Relaxed structures: Rh(111) on ZrO2(001) (baddeleyite structure)

The metal film is strained to fit the substrate, and the learned potential PET-MAD placed it. DFT then relaxed the substrate's upper half and the film's two nearest planes, with the rest of the film rigid.

The substrate's slab alone (48 O and 24 Zr atoms), relaxed in r2SCAN+rVV10:
72
Lattice="5.1307 5.2324 0 -10.2613 5.2324 0 0 0 29.412" pbc="T T F"
O -8.759 6.755 5.5
O -3.629 6.755 5.5
O 1.502 6.755 5.5
O -6.431 4.196 5.853
O -1.3 4.196 5.853
O 3.831 4.196 5.853
Zr -9.981 5.473 6.418
Zr -4.851 5.473 6.418
Zr 0.28 5.473 6.418
Zr -2.474 2.785 6.655
Zr 2.656 2.785 6.655
Zr -2.475 8.018 6.655
O -0.965 1.551 7.164
O -6.096 6.784 7.164
O -0.965 6.784 7.164
O -4.058 3.913 7.59
O 1.073 3.913 7.59
O -4.058 9.145 7.59
O -8.831 6.456 8.071
O -3.7 6.456 8.071
O 1.43 6.456 8.071
O -6.849 3.55 8.598
O -1.718 3.55 8.598
O 3.413 3.55 8.598
Zr -0.045 2.394 9.004
Zr -5.176 7.626 9.004
Zr -0.045 7.626 9.004
Zr -8.047 4.996 9.369
Zr -2.917 4.996 9.369
Zr 2.214 4.996 9.369
O -1.259 0.945 9.763
O -6.39 6.177 9.763
O -1.259 6.177 9.763
O -4.507 3.881 10.402
O 0.624 3.881 10.402
O -4.507 9.114 10.402
O 1.077 1.329 10.714
O -4.054 6.562 10.714
O 1.077 6.562 10.714
O -7.26 4.274 11.239
O -2.129 4.274 11.239
O 3.002 4.274 11.239
Zr -5.622 5.469 11.675
Zr -0.492 5.469 11.675
Zr 4.639 5.469 11.675
Zr -3.353 2.849 12.033
Zr 1.778 2.849 12.033
Zr -3.353 8.081 12.033
O -1.694 1.673 12.448
O -6.825 6.905 12.448
O -1.694 6.905 12.448
O -4.825 4.016 12.957
O 0.306 4.016 12.957
O -4.825 9.249 12.957
O 0.647 1.33 13.477
O -4.484 6.562 13.477
O 0.647 6.562 13.477
O -2.425 3.705 13.861
O 2.706 3.705 13.861
O -2.425 8.937 13.861
Zr -0.931 2.454 14.391
Zr -6.062 7.686 14.391
Zr -0.931 7.686 14.391
Zr -8.808 5.005 14.624
Zr -3.678 5.005 14.624
Zr 1.453 5.005 14.624
O -7.24 6.287 15.202
O -2.109 6.287 15.202
O 3.021 6.286 15.202
O -4.904 3.724 15.535
O 0.226 3.724 15.535
O -4.904 8.956 15.535

The strained film alone (52 Rh atoms), relaxed in r2SCAN+rVV10:
52
Lattice="5.1307 5.2324 0 -10.2613 5.2324 0 0 0 29.412" pbc="T T F"
Rh -1.776 1.46 17.691
Rh 0.987 1.863 17.691
Rh -3.354 3.473 17.691
Rh -0.592 3.875 17.691
Rh 2.171 4.278 17.691
Rh -7.696 5.083 17.691
Rh -4.933 5.485 17.691
Rh -2.17 5.888 17.691
Rh 0.592 6.29 17.691
Rh -6.512 7.497 17.691
Rh -3.749 7.9 17.691
Rh -0.986 8.303 17.691
Rh -5.328 9.912 17.691
Rh -3.254 1.933 19.852
Rh -0.491 2.336 19.852
Rh 2.272 2.738 19.852
Rh -4.832 3.946 19.852
Rh -2.07 4.348 19.852
Rh 0.693 4.751 19.852
Rh 3.456 5.153 19.852
Rh -9.174 5.556 19.852
Rh -6.411 5.958 19.852
Rh -3.648 6.361 19.852
Rh -0.886 6.763 19.852
Rh -5.227 8.373 19.852
Rh -2.464 8.775 19.852
Rh -0.385 0.8 22.003
Rh -4.726 2.41 22.003
Rh -1.964 2.813 22.003
Rh 0.799 3.215 22.003
Rh -6.305 4.423 22.003
Rh -3.542 4.825 22.003
Rh -0.78 5.227 22.003
Rh 1.983 5.63 22.003
Rh -7.884 6.435 22.003
Rh -5.121 6.837 22.003
Rh -2.358 7.24 22.003
Rh -6.7 8.85 22.003
Rh -3.937 9.252 22.003
Rh -1.832 1.337 24.19
Rh 0.93 1.739 24.19
Rh -3.411 3.349 24.19
Rh -0.648 3.752 24.19
Rh 2.114 4.154 24.19
Rh -7.752 4.959 24.19
Rh -4.99 5.362 24.19
Rh -2.227 5.764 24.19
Rh 0.536 6.167 24.19
Rh -6.568 7.374 24.19
Rh -3.806 7.777 24.19
Rh -1.043 8.179 24.19
Rh -5.384 9.789 24.19
